Relaxed point defects in Nb3TaN4 (P-6)

Each is one defect in a periodic cell, named by the atoms that it adds and removes. Nearby atoms may have rearranged, and its site needn't be the most stable one. Unless it was free, the lattice is the bulk crystal's, which may come from another functional.

Cu in place of one Ta atom (CuN48Nb36Ta11), relaxed in r2SCAN:
96
Lattice="-10.4398 0 0 5.2199 -9.0412 0 0 0 11.625" pbc="T T T"
Nb 5.201 -9.027 -0.001
N -1.01 -7.276 0.004
N 1.608 -6.289 0.009
N -3.63 -2.751 0.005
N -6.27 -1.761 0.002
N -8.406 -0.012 0.005
Nb -5.222 -0.001 0.002
N -3.174 -0.021 0.005
Nb -2.625 -7.52 1.454
Nb 2.683 -7.521 1.454
Nb 0.01 -6.029 1.454
Cu -4.82 -5.66 1.455
Nb -5.252 -3.027 1.454
Nb -0.008 -3.009 1.454
Ta -7.843 -1.507 1.454
Ta -2.616 -1.509 1.454
Nb 5.201 -9.028 2.909
N -1.01 -7.276 2.904
N 1.608 -6.289 2.899
Nb -7.819 -4.517 2.911
Nb -2.603 -4.535 2.922
N -0.563 -4.522 2.913
N -3.63 -2.751 2.903
N -8.849 -2.74 2.914
N -6.271 -1.761 2.906
N -1.046 -1.764 2.914
N -8.406 -0.012 2.903
Nb -5.222 -0.001 2.906
N -3.174 -0.021 2.903
N 4.174 -7.286 2.96
N -3.587 -6.313 2.977
N -5.8 -4.488 2.961
Ta -5.224 -6.038 4.306
Nb -2.598 -7.547 4.367
Nb 2.611 -7.548 4.361
Nb 0.01 -6.03 4.359
Nb -5.231 -3.009 4.364
Nb -0.009 -3.012 4.362
Ta -7.84 -1.508 4.36
Ta -2.619 -1.512 4.36
N -6.223 -7.263 5.812
N -1.014 -7.275 5.819
N -3.645 -6.288 5.811
N 1.592 -6.289 5.819
N -5.784 -4.544 5.81
Nb -2.608 -4.522 5.817
N -0.568 -4.523 5.814
Nb 2.609 -4.524 5.818
N -8.848 -2.742 5.814
N -3.624 -2.742 5.819
N -6.269 -1.768 5.818
N -1.047 -1.767 5.814
N -8.398 -0.025 5.82
Nb -5.225 -0.004 5.816
N -3.177 -0.023 5.819
Nb -0.005 -0.003 5.818
Nb -2.613 -7.539 7.267
Nb 2.62 -7.535 7.267
Ta -5.216 -6.029 7.267
Nb 0.004 -6.03 7.266
Nb -5.227 -3.023 7.267
Nb -0.01 -3.013 7.267
Ta -7.838 -1.513 7.267
Ta -2.617 -1.511 7.267
N -6.223 -7.263 8.721
N -1.014 -7.275 8.714
N -3.645 -6.288 8.722
N 1.592 -6.289 8.714
N -5.784 -4.544 8.723
Nb -2.608 -4.522 8.716
N -0.568 -4.523 8.718
Nb 2.609 -4.524 8.715
N -8.848 -2.742 8.719
N -3.624 -2.742 8.714
N -6.269 -1.768 8.715
N -1.047 -1.767 8.719
N -8.398 -0.025 8.713
Nb -5.225 -0.004 8.717
N -3.177 -0.023 8.714
Nb -0.004 -0.003 8.715
Nb -2.598 -7.547 10.166
Nb 2.611 -7.548 10.172
Ta -5.224 -6.038 10.227
Nb 0.011 -6.03 10.174
Nb -5.231 -3.009 10.169
Nb -0.009 -3.011 10.171
Ta -7.84 -1.508 10.173
Ta -2.619 -1.512 10.173
N 4.174 -7.286 11.573
N -3.587 -6.313 11.556
Nb -7.819 -4.517 11.622
N -5.8 -4.487 11.572
Nb -2.602 -4.534 11.61
N -0.563 -4.522 11.62
N -8.849 -2.739 11.619
N -1.046 -1.763 11.619

Cu in place of one Nb atom (CuN48Nb35Ta12), relaxed in r2SCAN:
96
Lattice="-10.4398 0 0 5.2199 -9.0412 0 0 0 11.625" pbc="T T T"
Cu 0.206 -8.686 0.001
N -6.217 -7.262 0.001
N -1.047 -7.265 0.001
N -3.649 -6.287 0.001
N 1.599 -6.274 0.001
N -5.774 -4.551 0.001
Nb -7.82 -4.513 0.001
Nb -2.613 -4.519 0.001
N -0.576 -4.516 0.001
N -3.624 -2.732 0.001
N 1.584 -2.747 0.001
N -6.266 -1.784 0.001
N -1.036 -1.768 0.001
N -8.387 -0.026 0.001
N -3.152 -0.029 0.001
Nb 0.003 -0.005 0.001
Nb -5.23 -3.006 1.442
Ta -7.816 -1.518 1.44
Nb -2.61 -7.545 1.453
Nb 2.617 -7.538 1.452
Ta -5.214 -6.03 1.455
Nb -0.006 -6.032 1.451
Nb -0.007 -3.014 1.456
Ta -2.614 -1.506 1.451
N -6.224 -7.259 2.907
N -1.02 -7.282 2.894
N -3.645 -6.289 2.908
N 1.592 -6.288 2.912
Nb -7.826 -4.523 2.908
N -5.776 -4.538 2.905
Nb -2.61 -4.52 2.909
N -0.569 -4.522 2.906
N -8.842 -2.744 2.905
N -3.619 -2.74 2.916
N -6.256 -1.763 2.892
N -1.04 -1.765 2.908
N -8.396 -0.026 2.916
Nb -5.224 -0.003 2.924
N -3.176 -0.016 2.893
Nb 0.001 -0.003 2.909
Nb -2.608 -7.545 4.354
Nb 2.616 -7.533 4.355
Ta -5.214 -6.027 4.358
Nb 0 -6.03 4.356
Nb -5.22 -3.015 4.353
Nb -0.005 -3.013 4.358
Ta -7.83 -1.515 4.354
Ta -2.613 -1.503 4.355
N -6.223 -7.259 5.813
N -1.023 -7.273 5.813
N -3.643 -6.29 5.813
N 1.591 -6.29 5.813
N -5.777 -4.539 5.813
Nb -2.607 -4.521 5.813
N -0.569 -4.521 5.813
Nb 2.613 -4.525 5.814
N -8.843 -2.745 5.813
N -3.619 -2.738 5.813
N -6.262 -1.776 5.813
N -1.041 -1.764 5.813
N -8.395 -0.024 5.813
Nb -5.223 -0.003 5.813
N -3.168 -0.012 5.813
Nb -0.001 -0.002 5.813
Nb -2.608 -7.544 7.273
Nb 2.616 -7.533 7.272
Ta -5.214 -6.027 7.269
Nb 0 -6.03 7.271
Nb -5.22 -3.015 7.274
Nb -0.005 -3.013 7.269
Ta -7.83 -1.515 7.273
Ta -2.613 -1.503 7.271
N -6.224 -7.259 8.72
N -1.02 -7.282 8.733
N -3.646 -6.289 8.719
N 1.592 -6.288 8.715
Nb -7.826 -4.523 8.719
N -5.776 -4.539 8.722
Nb -2.61 -4.52 8.718
N -0.569 -4.522 8.721
N -8.842 -2.744 8.722
N -3.619 -2.74 8.711
N -6.256 -1.763 8.735
N -1.04 -1.765 8.719
N -8.397 -0.026 8.711
Nb -5.224 -0.003 8.702
N -3.176 -0.016 8.733
Nb 0.001 -0.004 8.718
Nb -2.61 -7.545 10.174
Nb 2.617 -7.538 10.175
Ta -5.214 -6.03 10.172
Nb -0.006 -6.032 10.176
Nb -5.23 -3.006 10.185
Nb -0.007 -3.014 10.171
Ta -7.817 -1.518 10.187
Ta -2.614 -1.506 10.176

Cu in place of one N atom (CuN47Nb36Ta12), relaxed in r2SCAN:
96
Lattice="-10.4398 0 0 5.2199 -9.0412 0 0 0 11.625" pbc="T T T"
Cu -0.962 -7.363 0.002
N -6.23 -7.258 0.001
N -3.699 -6.321 0.001
N 1.649 -6.243 0.001
N -5.762 -4.55 0.001
Nb -2.559 -4.597 0.001
Nb -7.797 -4.503 0.001
N -0.509 -4.482 0.001
N -3.589 -2.781 0.001
N -8.839 -2.738 0.001
N -6.285 -1.866 0.001
N -1.03 -1.778 0.001
Nb -5.073 -0.261 0
N -8.453 -0.048 0.001
N -3.075 -0.037 0.001
Nb -0.026 -0.014 0.001
Nb -2.751 -7.575 1.496
Nb 2.624 -7.528 1.457
Ta -5.237 -6.022 1.46
Nb 0.108 -5.915 1.498
Nb -5.201 -3.044 1.455
Nb 0.004 -2.984 1.461
Ta -7.834 -1.516 1.457
Ta -2.593 -1.53 1.456
Nb -0.023 -9.002 2.864
Nb 5.213 -9.039 2.923
N -6.228 -7.254 2.916
N -1.044 -7.227 2.925
N -3.674 -6.27 2.944
Nb -7.82 -4.513 2.924
N -5.777 -4.529 2.922
Nb -2.602 -4.523 2.914
N -0.564 -4.478 2.946
N -8.84 -2.736 2.915
N -3.612 -2.744 2.91
N -6.254 -1.76 2.9
N -1.044 -1.754 2.923
N -8.409 -0.046 2.949
N -3.181 -0.009 2.901
N 1.625 -6.282 2.951
Nb -2.615 -7.533 4.369
Nb 2.615 -7.532 4.364
Ta -5.223 -6.015 4.369
Nb 0 -6.015 4.37
Nb -5.218 -3.001 4.359
Nb -0.008 -2.994 4.37
Ta -7.824 -1.51 4.363
Ta -2.621 -1.494 4.359
Nb -0.012 -9.024 5.813
Nb 5.213 -9.031 5.813
N -6.231 -7.251 5.813
N -1.026 -7.262 5.813
N -3.65 -6.277 5.813
N 1.595 -6.279 5.813
Nb -7.828 -4.51 5.813
N -5.778 -4.521 5.813
Nb -2.611 -4.509 5.813
N -0.572 -4.506 5.813
N -8.842 -2.731 5.813
N -3.622 -2.728 5.813
N -6.252 -1.756 5.813
N -1.051 -1.749 5.813
N -8.398 -0.019 5.813
N -3.185 -0.009 5.813
Nb -2.615 -7.533 7.258
Nb 2.615 -7.532 7.262
Ta -5.223 -6.015 7.258
Nb 0 -6.015 7.257
Nb -5.218 -3.001 7.268
Nb -0.008 -2.995 7.257
Ta -7.824 -1.51 7.264
Ta -2.621 -1.494 7.268
Nb 5.213 -9.039 8.704
N -6.228 -7.254 8.711
N -1.044 -7.227 8.702
N -3.674 -6.27 8.683
N 1.625 -6.282 8.676
Nb -7.82 -4.513 8.703
N -5.777 -4.529 8.705
Nb -2.602 -4.523 8.713
N -0.564 -4.478 8.681
N -8.84 -2.736 8.711
N -3.612 -2.744 8.717
N -6.254 -1.76 8.727
N -1.044 -1.754 8.704
N -8.409 -0.046 8.678
N -3.181 -0.01 8.726
Nb -0.023 -9.002 8.763
Nb -2.75 -7.575 10.132
Nb 0.108 -5.916 10.129
Nb 2.624 -7.528 10.169
Ta -5.237 -6.022 10.167
Nb -5.201 -3.044 10.172
Nb 0.004 -2.984 10.166
Ta -7.834 -1.516 10.17
Ta -2.593 -1.53 10.171
